Relaxed structures from a DFT study of Ni on Ge's site at the 90° Shockley partial in Ge (Fd-3m)

They can include metastable forms and reference structures, such as a clean host or a free molecule. Learned potentials proposed many of the starting structures, and made any amorphous part.

The defect in the dipole's cell (Ge575Ni, charge +2), relaxed in r2SCAN:
576
Lattice="19.6782 -19.7375 0.0104 21.9969 19.7375 -0.0297 0 0 16.0607" pbc="T T T"
Ge 20.497 -16.854 0.025
Ge 22.783 -16.018 0.019
Ge 15.718 -13.576 0.02
Ge 22.69 -13.555 0.01
Ge 18.039 -12.745 0.017
Ge 24.973 -12.688 0.004
Ge 11.008 -10.302 0.02
Ge 18.012 -10.274 0.01
Ge 20.335 -9.453 0.003
Ge 20.371 -6.986 0.003
Ge 15.729 -6.161 0
Ge 8.616 -6.148 0.013
Ge 36.292 -3.767 0.01
Ge 8.53 -3.671 0.003
Ge 15.834 -3.689 0.001
Ge 22.813 -3.696 -0.006
Ge 3.83 -2.881 0.029
Ge 18.206 -2.878 -0.005
Ge 18.529 -0.423 0.004
Ge 38.234 -0.44 0.026
Ge 35.87 0.347 0.017
Ge 1.122 0.413 0.047
Ge 35.495 2.811 0.022
Ge 7.671 2.918 -0.003
Ge 21.159 2.872 -0.005
Ge 14.359 3.021 0.012
Ge 30.633 3.561 0.047
Ge 23.506 3.698 -0.009
Ge 37.806 3.691 0.005
Ge 16.66 3.768 -0.003
Ge 30.66 6.073 0.02
Ge 16.722 6.208 0.001
Ge 23.616 6.163 -0.005
Ge 33 6.928 -0.002
Ge 19.028 7.007 -0.006
Ge 25.958 6.969 -0.002
Ge 25.988 9.44 -0.001
Ge 19.049 9.459 0.002
Ge 14.451 10.27 0.015
Ge 21.354 10.28 -0.006
Ge 28.322 10.252 0.012
Ge 14.418 12.71 0.048
Ge 21.316 12.742 -0.002
Ge 28.295 12.733 0.001
Ge 16.708 13.529 0.002
Ge 23.624 13.56 -0.004
Ge 23.521 16.024 -0.001
Ge 18.876 16.838 0.009
Ge 31.924 -2.711 0.059
Ge 3.488 -0.415 0.092
Ge 7.949 0.448 0.077
Ge 13.927 0.643 0.272
Ni 32.698 -0.571 0.644
Ge 11.605 0.649 1.305
Ge 11.041 3.002 1.84
Ge 12.198 -6.087 1.945
Ge 12.234 -3.581 1.877
Ge 28.996 -0.492 1.91
Ge 24.366 0.402 1.917
Ge 8.715 7.074 1.933
Ge 17.032 -16.854 2.034
Ge 19.332 -16.018 2.032
Ge 19.225 -13.557 2.022
Ge 26.121 -13.522 1.996
Ge 14.508 -12.788 2.027
Ge 21.53 -12.733 2.015
Ge 14.502 -10.294 2.014
Ge 21.498 -10.271 2.008
Ge 28.375 -10.238 1.973
Ge 16.839 -9.461 2.02
Ge 30.689 -9.477 1.989
Ge 9.841 -9.443 2.029
Ge 23.803 -9.438 2.004
Ge 30.679 -7.053 1.99
Ge 16.875 -6.98 2.021
Ge 23.838 -6.983 2
Ge 9.845 -6.932 2.016
Ge 19.219 -6.168 2.011
Ge 26.15 -6.166 1.986
Ge 5.035 -3.692 2.042
Ge 19.331 -3.697 2.015
Ge 26.254 -3.715 1.983
Ge 35.201 -2.968 2.05
Ge 21.681 -2.873 1.996
Ge 28.575 -2.923 2.001
Ge 7.357 -2.829 2.048
Ge 14.677 -2.817 1.985
Ge 34.644 -0.585 1.974
Ge 21.988 -0.416 1.98
Ge 17.492 0.423 2.032
Ge 39.352 0.418 2.009
Ge 4.261 2.888 2.02
Ge 17.72 2.884 2.009
Ge 24.67 2.858 1.985
Ge 27.064 3.636 1.979
Ge 34.197 3.555 2.018
Ge 20.042 3.704 2.002
Ge 6.509 3.77 1.981
Ge 13.271 3.9 1.992
Ge 27.135 6.119 1.992
Ge 34.168 6.067 2.007
Ge 20.15 6.165 2.003
Ge 13.297 6.307 2.005
Ge 29.497 6.908 2.038
Ge 15.606 7.044 2.006
Ge 22.47 6.991 2
Ge 29.513 9.416 2.017
Ge 15.606 9.476 2.017
Ge 22.504 9.457 2.005
Ge 17.904 10.284 2.007
Ge 24.826 10.275 2.003
Ge 17.862 12.731 2.011
Ge 24.799 12.745 2.006
Ge 20.154 13.556 2.007
Ge 27.12 13.575 2.008
Ge 20.044 16.01 2.006
Ge 22.329 16.846 2.003
Ge 22.005 19.311 2.014
Ge 32.94 -6.188 2.052
Ge 32.904 -3.723 2.093
Ge 15.178 -0.384 2.083
Ge 4.666 0.433 2.097
Ge 31.793 2.702 2.075
Ge 7.08 -0.358 2.201
Ge 31.402 0.205 2.373
Ge 11.739 -0.358 3.608
Ge 11.13 -2.767 3.911
Ge 25.424 -0.428 3.94
Ge 27.769 0.358 3.871
Ge 35.818 0.38 3.919
Ge 9.887 3.856 3.861
Ge 9.87 6.281 3.917
Ge 20.503 -16.85 4.04
Ge 22.787 -16.013 4.037
Ge 15.729 -13.573 4.03
Ge 22.683 -13.558 4.024
Ge 18.048 -12.745 4.028
Ge 24.974 -12.728 4.014
Ge 11.006 -10.305 4.034
Ge 18.02 -10.276 4.022
Ge 24.935 -10.28 4.009
Ge 20.342 -9.456 4.015
Ge 27.23 -9.462 3.989
Ge 13.334 -9.431 4.013
Ge 20.379 -6.99 4.012
Ge 27.235 -7.033 3.998
Ge 13.35 -6.926 3.988
Ge 29.546 -6.297 4
Ge 22.7 -6.162 4.004
Ge 8.685 -6.06 4.035
Ge 15.712 -6.131 4.025
Ge 29.577 -3.893 4.007
Ge 22.816 -3.7 3.998
Ge 15.789 -3.648 4.032
Ge 8.671 -3.537 4.028
Ge 3.803 -2.89 4.039
Ge 18.183 -2.862 4.021
Ge 25.143 -2.881 3.983
Ge 3.469 -0.424 4.046
Ge 38.207 -0.433 3.985
Ge 1.139 0.421 4.027
Ge 20.881 0.414 4.018
Ge 28.194 2.796 4.013
Ge 35.499 2.843 4.01
Ge 14.293 2.91 3.977
Ge 21.171 2.873 4.006
Ge 7.62 3.019 4.016
Ge 16.604 3.714 4.009
Ge 23.52 3.694 3.99
Ge 37.817 3.697 4.007
Ge 16.698 6.171 4.012
Ge 23.628 6.165 4.001
Ge 33.001 6.924 4.019
Ge 19.01 6.984 4.007
Ge 25.973 6.974 3.995
Ge 12.158 7.079 4.006
Ge 19.039 9.439 4.009
Ge 12.148 9.501 4.01
Ge 26.007 9.455 4.004
Ge 14.453 10.284 4.015
Ge 21.344 10.268 4.012
Ge 28.345 10.287 4.014
Ge 14.427 12.721 4.034
Ge 21.308 12.73 4.014
Ge 28.342 12.786 4.009
Ge 16.718 13.528 4.028
Ge 23.613 13.551 4.011
Ge 23.502 16.013 4.009
Ge 18.897 16.847 4.014
Ge 36.324 -3.769 4.055
Ge 18.507 -0.407 4.079
Ge 14.034 0.447 4.061
Ge 30.644 3.515 4.114
Ge 30.661 6.043 4.063
Ge 31.803 -2.986 4.177
Ge 8.043 0.629 4.304
Ge 31.277 -0.637 4.749
Ge 10.355 0.637 5.343
Ge 28.947 -0.637 5.744
Ge 10.92 2.981 5.869
Ge 19.321 -16.028 6.049
Ge 19.218 -13.564 6.041
Ge 26.118 -13.51 6.037
Ge 14.552 -12.74 6.037
Ge 21.524 -12.742 6.034
Ge 14.525 -10.262 6.019
Ge 21.488 -10.28 6.028
Ge 28.381 -10.256 5.994
Ge 23.793 -9.456 6.016
Ge 30.683 -9.456 6.027
Ge 9.839 -9.447 6.041
Ge 16.857 -9.446 6.027
Ge 16.89 -6.975 6.021
Ge 23.817 -7.004 6.016
Ge 30.679 -7.035 6.032
Ge 9.844 -6.941 6.039
Ge 19.231 -6.165 6.017
Ge 26.122 -6.199 6.004
Ge 12.191 -6.093 6.012
Ge 26.19 -3.76 6.004
Ge 5.017 -3.713 6.036
Ge 19.348 -3.7 6.015
Ge 12.22 -3.589 5.987
Ge 28.493 -3.014 5.986
Ge 21.696 -2.872 6.005
Ge 35.18 -2.916 6.045
Ge 7.32 -2.824 6.025
Ge 22.013 -0.418 6.009
Ge 34.929 -0.444 6.011
Ge 24.358 0.416 5.971
Ge 39.365 0.414 5.987
Ge 4.264 2.899 6.035
Ge 17.706 2.878 6.021
Ge 24.651 2.872 6.005
Ge 13.231 3.745 5.992
Ge 20.038 3.696 6.008
Ge 27.025 3.673 5.996
Ge 34.316 3.671 6.044
Ge 6.518 3.79 6.045
Ge 27.12 6.145 6.01
Ge 34.23 6.145 6.025
Ge 13.264 6.192 5.999
Ge 20.147 6.161 6.015
Ge 29.476 6.94 6.038
Ge 8.729 7.048 5.952
Ge 15.568 7.004 6.012
Ge 22.471 6.981 6.009
Ge 22.504 9.447 6.016
Ge 29.504 9.435 6.023
Ge 15.587 9.451 6.023
Ge 17.897 10.248 6.017
Ge 24.826 10.262 6.013
Ge 17.867 12.692 6.019
Ge 24.793 12.732 6.015
Ge 20.151 13.553 6.02
Ge 27.113 13.556 6.016
Ge 20.055 16.015 6.023
Ge 22.341 16.849 6.021
Ge 22.043 19.319 6.01
Ge 17.016 -16.859 6.052
Ge 32.98 -6.258 6.073
Ge 32.959 -3.838 6.128
Ge 14.632 -2.815 6.064
Ge 6.799 -0.385 6.135
Ge 4.494 0.429 6.081
Ge 17.322 0.43 6.087
Ge 32 2.788 6.14
Ge 14.896 -0.346 6.2
Ge 32.651 0.388 6.457
Ge 10.224 -0.391 7.625
Ge 27.94 0.346 7.825
Ge 10.852 -2.805 7.919
Ge 25.523 -0.429 7.94
Ge 9.888 3.84 7.91
Ge 22.688 -13.558 8.043
Ge 18.048 -12.738 8.049
Ge 24.97 -12.694 8.035
Ge 18.016 -10.268 8.041
Ge 24.943 -10.248 8.029
Ge 13.343 -9.456 8.028
Ge 20.338 -9.45 8.034
Ge 27.246 -9.432 8
Ge 13.376 -6.967 8.003
Ge 20.372 -6.984 8.033
Ge 27.267 -6.99 8.013
Ge 15.73 -6.159 8.03
Ge 22.695 -6.162 8.023
Ge 29.575 -6.189 8.032
Ge 8.614 -6.148 8.044
Ge 36.324 -3.795 8.024
Ge 8.527 -3.67 8.035
Ge 15.835 -3.688 8.03
Ge 22.807 -3.696 8.023
Ge 29.61 -3.743 8.036
Ge 18.208 -2.877 8.022
Ge 25.138 -2.875 8.007
Ge 18.532 -0.422 8.027
Ge 38.344 -0.434 8.023
Ge 20.87 0.416 7.997
Ge 36.043 0.381 7.992
Ge 28.21 2.811 7.975
Ge 7.669 2.916 8.028
Ge 21.16 2.872 8.02
Ge 14.358 3.022 8.041
Ge 23.507 3.697 8.012
Ge 37.824 3.706 8.042
Ge 16.659 3.773 8.023
Ge 30.652 6.084 8.04
Ge 16.719 6.214 8.026
Ge 23.616 6.162 8.021
Ge 9.861 6.262 7.962
Ge 32.998 6.934 8.028
Ge 12.162 7.038 8.002
Ge 19.029 7.005 8.023
Ge 25.958 6.968 8.02
Ge 25.987 9.439 8.026
Ge 12.156 9.458 8.007
Ge 19.049 9.456 8.03
Ge 28.322 10.246 8.037
Ge 14.458 10.255 8.04
Ge 21.355 10.278 8.024
Ge 21.317 12.74 8.028
Ge 28.294 12.73 8.03
Ge 16.724 13.506 8.019
Ge 23.624 13.559 8.026
Ge 23.522 16.023 8.03
Ge 18.898 16.833 8.03
Ge 20.498 -16.855 8.059
Ge 22.783 -16.02 8.052
Ge 15.729 -13.564 8.052
Ge 11.007 -10.299 8.052
Ge 3.831 -2.882 8.061
Ge 3.491 -0.416 8.129
Ge 1.127 0.412 8.089
Ge 7.944 0.447 8.11
Ge 35.521 2.82 8.055
Ge 30.62 3.585 8.06
Ge 14.435 12.686 8.071
Ge 31.921 -2.982 8.163
Ge 13.928 0.643 8.302
Ge 32.495 -0.648 8.712
Ge 11.606 0.648 9.335
Ge 34.782 -0.641 9.805
Ge 12.235 -3.581 9.908
Ge 24.335 0.408 9.946
Ge 11.042 3.001 9.87
Ge 26.118 -13.527 10.028
Ge 21.528 -12.736 10.047
Ge 14.497 -10.301 10.045
Ge 21.495 -10.274 10.04
Ge 28.372 -10.25 10.005
Ge 30.687 -9.495 10.021
Ge 23.799 -9.441 10.036
Ge 30.678 -7.078 10.024
Ge 23.829 -6.985 10.032
Ge 9.845 -6.931 10.048
Ge 19.215 -6.17 10.041
Ge 26.139 -6.168 10.019
Ge 12.198 -6.087 9.976
Ge 19.327 -3.699 10.044
Ge 26.234 -3.713 10.019
Ge 35.218 -3.03 10.05
Ge 21.674 -2.874 10.026
Ge 28.545 -2.911 10.049
Ge 14.68 -2.816 10.015
Ge 21.968 -0.416 10.007
Ge 28.793 -0.448 9.957
Ge 17.722 2.887 10.037
Ge 24.658 2.861 10.012
Ge 34.165 3.525 10.046
Ge 27.048 3.647 10.003
Ge 20.046 3.703 10.032
Ge 6.507 3.766 10.014
Ge 13.272 3.899 10.023
Ge 34.155 6.047 10.032
Ge 27.13 6.127 10.021
Ge 20.15 6.165 10.034
Ge 13.298 6.304 10.035
Ge 15.608 7.04 10.038
Ge 22.472 6.989 10.03
Ge 8.713 7.065 9.964
Ge 29.51 9.418 10.048
Ge 22.504 9.455 10.036
Ge 17.907 10.279 10.037
Ge 24.827 10.273 10.034
Ge 17.866 12.725 10.042
Ge 24.797 12.743 10.038
Ge 20.156 13.554 10.038
Ge 27.12 13.571 10.039
Ge 20.049 16.009 10.038
Ge 22.332 16.844 10.037
Ge 17.033 -16.858 10.071
Ge 19.332 -16.021 10.067
Ge 19.223 -13.56 10.055
Ge 14.498 -12.799 10.056
Ge 16.834 -9.466 10.05
Ge 9.839 -9.442 10.061
Ge 16.872 -6.984 10.051
Ge 32.969 -6.289 10.112
Ge 5.032 -3.694 10.075
Ge 7.355 -2.83 10.081
Ge 15.184 -0.383 10.112
Ge 4.659 0.43 10.137
Ge 17.5 0.425 10.06
Ge 39.352 0.413 10.062
Ge 31.702 2.766 10.138
Ge 4.259 2.885 10.053
Ge 29.492 6.911 10.066
Ge 15.61 9.47 10.05
Ge 22.004 19.308 10.059
Ge 32.951 -3.871 10.162
Ge 7.076 -0.359 10.236
Ge 31.082 0.362 10.391
Ge 11.743 -0.358 11.638
Ge 11.132 -2.767 11.942
Ge 35.709 0.332 11.927
Ge 27.65 0.387 11.933
Ge 9.888 3.853 11.892
Ge 9.87 6.277 11.949
Ge 24.971 -12.732 12.045
Ge 24.931 -10.285 12.04
Ge 20.333 -9.464 12.047
Ge 27.225 -9.468 12.018
Ge 13.33 -9.436 12.044
Ge 20.371 -6.997 12.044
Ge 27.227 -7.04 12.026
Ge 13.349 -6.929 12.019
Ge 29.537 -6.309 12.023
Ge 22.69 -6.167 12.036
Ge 29.564 -3.906 12.032
Ge 22.799 -3.706 12.031
Ge 25.118 -2.883 12.018
Ge 25.344 -0.424 11.993
Ge 38.136 -0.444 12.008
Ge 28.155 2.813 12.049
Ge 35.465 2.806 12.033
Ge 14.295 2.91 12.008
Ge 21.172 2.872 12.039
Ge 7.621 3.017 12.047
Ge 16.607 3.714 12.041
Ge 23.52 3.694 12.026
Ge 37.791 3.673 12.036
Ge 16.7 6.171 12.046
Ge 23.628 6.165 12.034
Ge 32.991 6.912 12.048
Ge 19.011 6.985 12.04
Ge 25.973 6.974 12.03
Ge 12.159 7.072 12.038
Ge 19.037 9.442 12.046
Ge 12.151 9.491 12.041
Ge 26.006 9.455 12.037
Ge 21.343 10.269 12.044
Ge 28.345 10.286 12.047
Ge 21.305 12.731 12.049
Ge 28.342 12.785 12.042
Ge 23.611 13.551 12.045
Ge 23.498 16.012 12.046
Ge 18.896 16.846 12.044
Ge 20.5 -16.854 12.076
Ge 22.784 -16.017 12.07
Ge 15.713 -13.593 12.059
Ge 22.68 -13.561 12.056
Ge 18.034 -12.758 12.059
Ge 11.003 -10.312 12.064
Ge 18.012 -10.287 12.053
Ge 8.685 -6.06 12.066
Ge 15.71 -6.134 12.056
Ge 36.33 -3.777 12.081
Ge 15.789 -3.649 12.063
Ge 8.671 -3.537 12.059
Ge 3.8 -2.891 12.075
Ge 18.183 -2.862 12.053
Ge 3.457 -0.425 12.089
Ge 18.508 -0.406 12.112
Ge 1.121 0.415 12.079
Ge 14.039 0.447 12.091
Ge 20.883 0.414 12.057
Ge 30.642 6.063 12.112
Ge 14.462 10.254 12.066
Ge 14.442 12.68 12.097
Ge 16.72 13.52 12.058
Ge 31.797 -3.018 12.167
Ge 30.595 3.552 12.181
Ge 8.047 0.628 12.335
Ge 31.224 -0.663 12.649
Ge 10.36 0.637 13.373
Ge 28.916 -0.644 13.722
Ge 10.922 2.981 13.9
Ge 14.512 -10.282 14.049
Ge 28.381 -10.255 14.022
Ge 23.788 -9.46 14.045
Ge 23.811 -7.009 14.045
Ge 19.225 -6.171 14.049
Ge 26.115 -6.202 14.031
Ge 12.191 -6.094 14.042
Ge 26.178 -3.766 14.029
Ge 19.343 -3.705 14.049
Ge 12.221 -3.59 14.017
Ge 28.476 -3.018 14.006
Ge 21.691 -2.875 14.042
Ge 24.343 0.417 14.04
Ge 39.28 0.396 14.036
Ge 24.646 2.872 14.047
Ge 13.232 3.744 14.024
Ge 20.04 3.696 14.042
Ge 27.018 3.675 14.049
Ge 13.266 6.191 14.032
Ge 20.148 6.162 14.048
Ge 8.729 7.048 13.982
Ge 22.472 6.981 14.042
Ge 22.504 9.447 14.048
Ge 24.827 10.262 14.046
Ge 24.793 12.731 14.047
Ge 27.113 13.556 14.048
Ge 16.998 -16.869 14.08
Ge 19.307 -16.037 14.078
Ge 19.21 -13.572 14.07
Ge 26.118 -13.509 14.067
Ge 14.528 -12.77 14.066
Ge 21.517 -12.748 14.064
Ge 21.484 -10.286 14.058
Ge 16.846 -9.46 14.057
Ge 30.683 -9.461 14.055
Ge 9.839 -9.45 14.072
Ge 16.883 -6.985 14.052
Ge 30.677 -7.037 14.055
Ge 9.844 -6.943 14.069
Ge 32.968 -6.247 14.109
Ge 5.018 -3.713 14.068
Ge 35.162 -2.937 14.06
Ge 7.321 -2.824 14.056
Ge 14.633 -2.815 14.095
Ge 34.799 -0.493 14.051
Ge 22.003 -0.42 14.06
Ge 4.498 0.429 14.111
Ge 17.323 0.43 14.12
Ge 4.266 2.899 14.065
Ge 17.708 2.877 14.054
Ge 34.265 3.605 14.072
Ge 6.519 3.791 14.075
Ge 27.117 6.147 14.051
Ge 34.199 6.099 14.052
Ge 29.472 6.947 14.086
Ge 15.572 6.996 14.053
Ge 15.59 9.44 14.071
Ge 29.502 9.44 14.064
Ge 17.893 10.256 14.055
Ge 17.859 12.704 14.062
Ge 20.145 13.557 14.055
Ge 20.043 16.02 14.061
Ge 22.33 16.85 14.057
Ge 21.991 19.316 14.053
Ge 32.921 -3.815 14.164
Ge 6.802 -0.386 14.166
Ge 14.898 -0.346 14.231
Ge 31.933 2.701 14.18
Ge 32.459 0.208 14.518
Ge 10.227 -0.391 15.653
Ge 10.854 -2.805 15.949
Ge 28.021 0.321 15.869
Ge 9.889 3.842 15.94
Ge 27.255 -9.415 16.027
Ge 13.376 -6.969 16.032
Ge 27.284 -6.967 16.036
Ge 29.598 -6.156 16.049
Ge 29.668 -3.691 16.034
Ge 25.146 -2.874 16.039
Ge 25.57 -0.433 15.981
Ge 20.865 0.416 16.042
Ge 28.225 2.795 16.015
Ge 9.862 6.265 15.993
Ge 12.161 7.041 16.033
Ge 12.154 9.465 16.039
Ge 24.95 -10.239 16.057
Ge 13.342 -9.459 16.058
Ge 22.697 -6.162 16.054
